Relaxed surfaces of WSi (P-6m2)

Miller indices refer to the conventional cell with roughly a = 3.2 Å, c = 3.4 Å. A slab's termination, or an adsorbate's site, needn't be the most stable one. Unless it was free, the lattice is the bulk crystal's, which may come from another functional.

A (10-11) slab (7 Si and 7 W atoms), relaxed in r2SCAN with the first 6 atoms held:
14
Lattice="3.1342 0 0 1.5671 4.4191 0 0 0 27.9486" pbc="T T F"
Si 3.134 1.905 11.654
W 1.567 3.837 12.011
Si 1.567 0.238 13.796
W 3.134 2.169 14.153
Si 1.567 2.99 15.938
W 1.567 0.502 16.295
Si 1.567 0.462 7.32
W 3.134 2.388 7.875
Si 1.567 3.524 9.431
W 1.567 1.038 9.907
Si 3.134 2.046 17.654
W 1.567 4.012 18.676
W 3.134 2.333 20.02
Si 1.567 0.408 20.625
